Relaxed surfaces of Ni9Sn4Te8 (P63/mmc)

Miller indices refer to the conventional cell with roughly a = 7.7 Å, c = 15.3 Å. A slab's termination, or an adsorbate's site, needn't be the most stable one. Unless it was free, the lattice is the bulk crystal's, which may come from another functional.

A (0001) slab (36 Ni, 16 Sn and 32 Te atoms), relaxed in r2SCAN:
84
Lattice="7.8129 0 0 0 13.5324 0 0 0 30.1359" pbc="T T F"
Ni 0 0.006 7.551
Te 0 2.253 8.488
Te 1.951 12.409 8.494
Te 5.862 12.409 8.494
Te 3.906 2.254 8.57
Te 1.939 5.623 8.567
Te 5.874 5.623 8.567
Te 0 9.019 8.56
Te 3.906 9.04 8.568
Ni 1.941 3.36 9.783
Ni 5.872 3.36 9.783
Ni 0 6.774 9.793
Ni 3.906 6.766 9.756
Ni 1.939 10.169 9.779
Ni 5.874 10.169 9.779
Ni 3.906 13.529 9.769
Ni 0 13.526 9.957
Sn 3.906 4.516 11.044
Sn 1.979 1.132 11.111
Sn 5.834 1.132 11.111
Sn 0 4.526 11.07
Sn 1.96 7.9 11.051
Sn 5.853 7.9 11.051
Sn 0 11.246 11.12
Sn 3.906 11.262 11.09
Ni 0 6.803 12.442
Ni 3.906 6.772 12.413
Ni 3.906 0.028 12.462
Ni 1.991 3.371 12.451
Ni 5.822 3.371 12.451
Ni 1.935 10.128 12.455
Ni 5.878 10.128 12.455
Ni 0 13.524 12.46
Te 0 2.274 13.647
Te 1.942 5.634 13.625
Te 5.87 5.634 13.625
Te 3.906 9.038 13.639
Te 3.906 2.259 13.674
Te 0 9.017 13.657
Te 1.973 12.391 13.663
Te 5.84 12.391 13.663
Ni 0 0.038 15.085
Ni 3.906 6.728 15.051
Te 1.964 1.133 16.511
Te 5.849 1.133 16.511
Te 0 4.507 16.462
Te 3.906 4.493 16.489
Te 1.934 7.907 16.473
Te 5.879 7.907 16.473
Te 0 11.261 16.497
Te 3.906 11.281 16.479
Ni 1.915 3.395 17.685
Ni 5.897 3.395 17.685
Ni 0 6.738 17.673
Ni 3.906 6.775 17.676
Ni 1.972 10.171 17.681
Ni 5.841 10.171 17.681
Ni 0 13.526 17.723
Ni 3.906 13.496 17.694
Sn 1.928 5.634 19.025
Sn 5.885 5.634 19.025
Sn 0 9.036 19.045
Sn 3.906 9.053 19.016
Sn 0 2.25 19.092
Sn 3.906 2.24 19.066
Sn 1.947 12.398 19.085
Sn 5.866 12.398 19.085
Ni 3.906 6.773 20.179
Ni 3.906 13.525 20.343
Ni 0 0 20.38
Ni 1.966 3.406 20.353
Ni 5.847 3.406 20.353
Ni 0 6.77 20.367
Ni 1.967 10.129 20.357
Ni 5.846 10.129 20.357
Te 1.967 1.143 21.569
Te 5.846 1.143 21.569
Te 0 4.512 21.566
Te 3.906 4.513 21.648
Te 1.955 7.889 21.642
Te 5.858 7.889 21.642
Te 0 11.258 21.568
Te 3.906 11.28 21.576
Ni 3.906 6.761 22.585

A (0001) slab with CO2H added as an adsorbate (1 C, 1 H, 36 Ni, 2 O, 16 Sn and 32 Te atoms), relaxed in r2SCAN with the first 67 atoms held:
88
Lattice="7.8129 0 0 0 13.5324 0 0 0 30.1359" pbc="T T F"
Ni 0 0.006 6.301
Te 0 2.253 7.238
Te 1.951 12.409 7.244
Te 5.862 12.409 7.244
Te 3.906 2.254 7.32
Te 1.939 5.623 7.317
Te 5.874 5.623 7.317
Te 0 9.019 7.31
Te 3.906 9.04 7.318
Ni 1.941 3.36 8.533
Ni 5.872 3.36 8.533
Ni 0 6.774 8.543
Ni 3.906 6.766 8.506
Ni 1.939 10.169 8.529
Ni 5.874 10.169 8.529
Ni 3.906 13.529 8.519
Ni 0 13.526 8.707
Sn 0 4.526 9.82
Sn 3.906 4.516 9.794
Sn 1.96 7.9 9.801
Sn 5.853 7.9 9.801
Sn 3.906 11.262 9.84
Sn 1.979 1.132 9.861
Sn 5.834 1.132 9.861
Sn 0 11.246 9.87
Ni 3.906 0.028 11.212
Ni 1.991 3.371 11.201
Ni 5.822 3.371 11.201
Ni 0 6.803 11.192
Ni 3.906 6.772 11.163
Ni 1.935 10.128 11.205
Ni 5.878 10.128 11.205
Ni 0 13.524 11.21
Te 0 2.274 12.397
Te 3.906 2.259 12.424
Te 1.942 5.634 12.375
Te 5.87 5.634 12.375
Te 0 9.017 12.407
Te 3.906 9.038 12.389
Te 1.973 12.391 12.413
Te 5.84 12.391 12.413
Ni 0 0.038 13.835
Ni 3.906 6.728 13.801
Te 0 4.507 15.212
Te 3.906 4.493 15.239
Te 1.934 7.907 15.223
Te 5.879 7.907 15.223
Te 0 11.261 15.247
Te 3.906 11.281 15.229
Te 1.964 1.133 15.261
Te 5.849 1.133 15.261
Ni 1.915 3.395 16.435
Ni 5.897 3.395 16.435
Ni 0 6.738 16.423
Ni 3.906 6.775 16.426
Ni 1.972 10.171 16.431
Ni 5.841 10.171 16.431
Ni 3.906 13.496 16.444
Ni 0 13.526 16.473
Sn 0 2.25 17.842
Sn 3.906 2.24 17.816
Sn 1.928 5.634 17.775
Sn 5.885 5.634 17.775
Sn 0 9.036 17.795
Sn 3.906 9.053 17.766
Sn 1.947 12.398 17.835
Sn 5.866 12.398 17.835
Ni 3.901 6.774 18.993
Ni 1.953 3.392 19.102
Ni 5.866 3.398 19.108
Ni 0.007 6.756 19.118
Ni 1.966 10.134 19.104
Ni 5.848 10.147 19.107
Ni 0.002 13.529 19.131
Ni 3.907 13.523 19.092
Te 1.967 1.137 20.321
Te 5.848 1.136 20.32
Te 0.01 4.509 20.324
Te 3.911 4.525 20.328
Te 5.85 7.884 20.325
Te 0.003 11.262 20.319
Te 3.903 11.278 20.326
Te 1.972 7.884 20.352
Ni 3.976 6.732 21.427
C 4.389 6.481 23.218
O 5.61 5.965 23.494
O 3.59 6.768 24.073
H 5.677 5.895 24.462

A (0001) slab with CO2H added as an adsorbate (1 C, 1 H, 36 Ni, 2 O, 16 Sn and 32 Te atoms), relaxed in r2SCAN with the first 67 atoms held:
88
Lattice="7.8129 0 0 0 13.5324 0 0 0 30.1359" pbc="T T F"
Ni 0 0.006 6.301
Te 0 2.253 7.238
Te 1.951 12.409 7.244
Te 5.862 12.409 7.244
Te 3.906 2.254 7.32
Te 1.939 5.623 7.317
Te 5.874 5.623 7.317
Te 0 9.019 7.31
Te 3.906 9.04 7.318
Ni 1.941 3.36 8.533
Ni 5.872 3.36 8.533
Ni 0 6.774 8.543
Ni 3.906 6.766 8.506
Ni 1.939 10.169 8.529
Ni 5.874 10.169 8.529
Ni 3.906 13.529 8.519
Ni 0 13.526 8.707
Sn 0 4.526 9.82
Sn 3.906 4.516 9.794
Sn 1.96 7.9 9.801
Sn 5.853 7.9 9.801
Sn 3.906 11.262 9.84
Sn 1.979 1.132 9.861
Sn 5.834 1.132 9.861
Sn 0 11.246 9.87
Ni 3.906 0.028 11.212
Ni 1.991 3.371 11.201
Ni 5.822 3.371 11.201
Ni 0 6.803 11.192
Ni 3.906 6.772 11.163
Ni 1.935 10.128 11.205
Ni 5.878 10.128 11.205
Ni 0 13.524 11.21
Te 0 2.274 12.397
Te 3.906 2.259 12.424
Te 1.942 5.634 12.375
Te 5.87 5.634 12.375
Te 0 9.017 12.407
Te 3.906 9.038 12.389
Te 1.973 12.391 12.413
Te 5.84 12.391 12.413
Ni 0 0.038 13.835
Ni 3.906 6.728 13.801
Te 0 4.507 15.212
Te 3.906 4.493 15.239
Te 1.934 7.907 15.223
Te 5.879 7.907 15.223
Te 0 11.261 15.247
Te 3.906 11.281 15.229
Te 1.964 1.133 15.261
Te 5.849 1.133 15.261
Ni 1.915 3.395 16.435
Ni 5.897 3.395 16.435
Ni 0 6.738 16.423
Ni 3.906 6.775 16.426
Ni 1.972 10.171 16.431
Ni 5.841 10.171 16.431
Ni 3.906 13.496 16.444
Ni 0 13.526 16.473
Sn 0 2.25 17.842
Sn 3.906 2.24 17.816
Sn 1.928 5.634 17.775
Sn 5.885 5.634 17.775
Sn 0 9.036 17.795
Sn 3.906 9.053 17.766
Sn 1.947 12.398 17.835
Sn 5.866 12.398 17.835
Ni 1.962 3.405 19.104
Ni 5.87 3.393 19.084
Ni 7.807 6.745 19.117
Ni 3.891 6.766 19.056
Ni 5.832 10.132 19.108
Ni 1.967 10.155 19.085
Ni 3.907 13.531 19.092
Ni 7.811 13.527 19.133
Te 1.96 1.141 20.316
Te 5.848 1.142 20.319
Te 0.007 4.501 20.322
Te 3.946 4.494 20.316
Te 1.945 7.934 20.309
Te 3.9 11.29 20.323
Te 7.805 11.255 20.316
Te 5.847 7.884 20.366
Ni 3.914 6.776 21.51
O 2.595 6.009 22.947
O 4.443 7.087 23.376
C 3.405 6.484 23.781
H 3.225 6.382 24.859

A (0001) slab (36 Ni, 16 Sn and 32 Te atoms), relaxed in HSE06+D4 with the first 67 atoms held:
84
Lattice="7.8129 0 0 0 13.5324 0 0 0 30.1359" pbc="T T F"
Ni 0 0.006 6.301
Te 0 2.253 7.238
Te 1.951 12.409 7.244
Te 5.862 12.409 7.244
Te 3.906 2.254 7.32
Te 1.939 5.623 7.317
Te 5.874 5.623 7.317
Te 0 9.019 7.31
Te 3.906 9.04 7.318
Ni 1.941 3.36 8.533
Ni 5.872 3.36 8.533
Ni 0 6.774 8.543
Ni 3.906 6.766 8.506
Ni 1.939 10.169 8.529
Ni 5.874 10.169 8.529
Ni 3.906 13.529 8.519
Ni 0 13.526 8.707
Sn 0 4.526 9.82
Sn 3.906 4.516 9.794
Sn 1.96 7.9 9.801
Sn 5.853 7.9 9.801
Sn 3.906 11.262 9.84
Sn 1.979 1.132 9.861
Sn 5.834 1.132 9.861
Sn 0 11.246 9.87
Ni 3.906 0.028 11.212
Ni 1.991 3.371 11.201
Ni 5.822 3.371 11.201
Ni 0 6.803 11.192
Ni 3.906 6.772 11.163
Ni 1.935 10.128 11.205
Ni 5.878 10.128 11.205
Ni 0 13.524 11.21
Te 0 2.274 12.397
Te 3.906 2.259 12.424
Te 1.942 5.634 12.375
Te 5.87 5.634 12.375
Te 0 9.017 12.407
Te 3.906 9.038 12.389
Te 1.973 12.391 12.413
Te 5.84 12.391 12.413
Ni 0 0.038 13.835
Ni 3.906 6.728 13.801
Te 0 4.507 15.212
Te 3.906 4.493 15.239
Te 1.934 7.907 15.223
Te 5.879 7.907 15.223
Te 0 11.261 15.247
Te 3.906 11.281 15.229
Te 1.964 1.133 15.261
Te 5.849 1.133 15.261
Ni 1.915 3.395 16.435
Ni 5.897 3.395 16.435
Ni 0 6.738 16.423
Ni 3.906 6.775 16.426
Ni 1.972 10.171 16.431
Ni 5.841 10.171 16.431
Ni 3.906 13.496 16.444
Ni 0 13.526 16.473
Sn 0 2.25 17.842
Sn 3.906 2.24 17.816
Sn 1.928 5.634 17.775
Sn 5.885 5.634 17.775
Sn 0 9.036 17.795
Sn 3.906 9.053 17.766
Sn 1.947 12.398 17.835
Sn 5.866 12.398 17.835
Ni 3.906 6.769 18.924
Ni 0 0 19.129
Ni 1.972 3.41 19.098
Ni 5.841 3.41 19.098
Ni 0 6.776 19.109
Ni 1.969 10.119 19.099
Ni 5.844 10.119 19.099
Ni 3.906 13.524 19.081
Te 1.978 1.15 20.274
Te 5.835 1.15 20.274
Te 0 4.515 20.257
Te 3.906 4.539 20.337
Te 1.973 7.866 20.33
Te 5.84 7.866 20.33
Te 0 11.242 20.264
Te 3.906 11.275 20.268
Ni 3.906 6.756 21.34

A (0001) slab with CO2H added as an adsorbate (1 C, 1 H, 36 Ni, 2 O, 16 Sn and 32 Te atoms), relaxed in HSE06+D4 with the first 67 atoms held:
88
Lattice="7.8129 0 0 0 13.5324 0 0 0 30.1359" pbc="T T F"
Ni 0 0.006 6.301
Te 0 2.253 7.238
Te 1.951 12.409 7.244
Te 5.862 12.409 7.244
Te 3.906 2.254 7.32
Te 1.939 5.623 7.317
Te 5.874 5.623 7.317
Te 0 9.019 7.31
Te 3.906 9.04 7.318
Ni 1.941 3.36 8.533
Ni 5.872 3.36 8.533
Ni 0 6.774 8.543
Ni 3.906 6.766 8.506
Ni 1.939 10.169 8.529
Ni 5.874 10.169 8.529
Ni 3.906 13.529 8.519
Ni 0 13.526 8.707
Sn 0 4.526 9.82
Sn 3.906 4.516 9.794
Sn 1.96 7.9 9.801
Sn 5.853 7.9 9.801
Sn 3.906 11.262 9.84
Sn 1.979 1.132 9.861
Sn 5.834 1.132 9.861
Sn 0 11.246 9.87
Ni 3.906 0.028 11.212
Ni 1.991 3.371 11.201
Ni 5.822 3.371 11.201
Ni 0 6.803 11.192
Ni 3.906 6.772 11.163
Ni 1.935 10.128 11.205
Ni 5.878 10.128 11.205
Ni 0 13.524 11.21
Te 0 2.274 12.397
Te 3.906 2.259 12.424
Te 1.942 5.634 12.375
Te 5.87 5.634 12.375
Te 0 9.017 12.407
Te 3.906 9.038 12.389
Te 1.973 12.391 12.413
Te 5.84 12.391 12.413
Ni 0 0.038 13.835
Ni 3.906 6.728 13.801
Te 0 4.507 15.212
Te 3.906 4.493 15.239
Te 1.934 7.907 15.223
Te 5.879 7.907 15.223
Te 0 11.261 15.247
Te 3.906 11.281 15.229
Te 1.964 1.133 15.261
Te 5.849 1.133 15.261
Ni 1.915 3.395 16.435
Ni 5.897 3.395 16.435
Ni 0 6.738 16.423
Ni 3.906 6.775 16.426
Ni 1.972 10.171 16.431
Ni 5.841 10.171 16.431
Ni 3.906 13.496 16.444
Ni 0 13.526 16.473
Sn 0 2.25 17.842
Sn 3.906 2.24 17.816
Sn 1.928 5.634 17.775
Sn 5.885 5.634 17.775
Sn 0 9.036 17.795
Sn 3.906 9.053 17.766
Sn 1.947 12.398 17.835
Sn 5.866 12.398 17.835
Ni 3.9 6.772 18.972
Ni 1.958 3.383 19.092
Ni 5.865 3.398 19.105
Ni 0.011 6.761 19.11
Ni 1.964 10.124 19.098
Ni 5.85 10.147 19.102
Ni 0.004 13.526 19.126
Ni 3.906 13.522 19.09
Te 1.973 1.131 20.281
Te 5.844 1.134 20.277
Te 0.022 4.506 20.265
Te 3.91 4.522 20.26
Te 1.973 7.875 20.303
Te 5.853 7.88 20.261
Te 0.006 11.252 20.27
Te 3.9 11.268 20.276
Ni 4.036 6.698 21.426
C 4.774 6.261 23.035
O 5.973 5.68 23.121
O 4.092 6.544 23.982
H 6.169 5.544 24.062

A (0001) slab with CO2H added as an adsorbate (1 C, 1 H, 36 Ni, 2 O, 16 Sn and 32 Te atoms), relaxed in HSE06+D4 with the first 67 atoms held:
88
Lattice="7.8129 0 0 0 13.5324 0 0 0 30.1359" pbc="T T F"
Ni 0 0.006 6.301
Te 0 2.253 7.238
Te 1.951 12.409 7.244
Te 5.862 12.409 7.244
Te 3.906 2.254 7.32
Te 1.939 5.623 7.317
Te 5.874 5.623 7.317
Te 0 9.019 7.31
Te 3.906 9.04 7.318
Ni 1.941 3.36 8.533
Ni 5.872 3.36 8.533
Ni 0 6.774 8.543
Ni 3.906 6.766 8.506
Ni 1.939 10.169 8.529
Ni 5.874 10.169 8.529
Ni 3.906 13.529 8.519
Ni 0 13.526 8.707
Sn 0 4.526 9.82
Sn 3.906 4.516 9.794
Sn 1.96 7.9 9.801
Sn 5.853 7.9 9.801
Sn 3.906 11.262 9.84
Sn 1.979 1.132 9.861
Sn 5.834 1.132 9.861
Sn 0 11.246 9.87
Ni 3.906 0.028 11.212
Ni 1.991 3.371 11.201
Ni 5.822 3.371 11.201
Ni 0 6.803 11.192
Ni 3.906 6.772 11.163
Ni 1.935 10.128 11.205
Ni 5.878 10.128 11.205
Ni 0 13.524 11.21
Te 0 2.274 12.397
Te 3.906 2.259 12.424
Te 1.942 5.634 12.375
Te 5.87 5.634 12.375
Te 0 9.017 12.407
Te 3.906 9.038 12.389
Te 1.973 12.391 12.413
Te 5.84 12.391 12.413
Ni 0 0.038 13.835
Ni 3.906 6.728 13.801
Te 0 4.507 15.212
Te 3.906 4.493 15.239
Te 1.934 7.907 15.223
Te 5.879 7.907 15.223
Te 0 11.261 15.247
Te 3.906 11.281 15.229
Te 1.964 1.133 15.261
Te 5.849 1.133 15.261
Ni 1.915 3.395 16.435
Ni 5.897 3.395 16.435
Ni 0 6.738 16.423
Ni 3.906 6.775 16.426
Ni 1.972 10.171 16.431
Ni 5.841 10.171 16.431
Ni 3.906 13.496 16.444
Ni 0 13.526 16.473
Sn 0 2.25 17.842
Sn 3.906 2.24 17.816
Sn 1.928 5.634 17.775
Sn 5.885 5.634 17.775
Sn 0 9.036 17.795
Sn 3.906 9.053 17.766
Sn 1.947 12.398 17.835
Sn 5.866 12.398 17.835
Ni 3.882 6.79 19.022
Ni 1.954 3.41 19.102
Ni 5.871 3.391 19.082
Ni 7.807 6.754 19.074
Ni 5.835 10.138 19.111
Ni 1.955 10.153 19.082
Ni 3.906 13.531 19.088
Ni 7.811 13.53 19.12
Te 1.919 7.91 20.232
Te 1.96 1.138 20.27
Te 5.848 1.13 20.274
Te 3.947 4.528 20.259
Te 7.81 4.514 20.267
Te 5.887 7.867 20.282
Te 3.896 11.282 20.273
Te 7.806 11.26 20.264
Ni 4.087 6.663 21.614
O 3.065 6.026 23.137
O 4.122 7.912 23.094
C 3.395 7.094 23.716
H 3.054 7.309 24.735
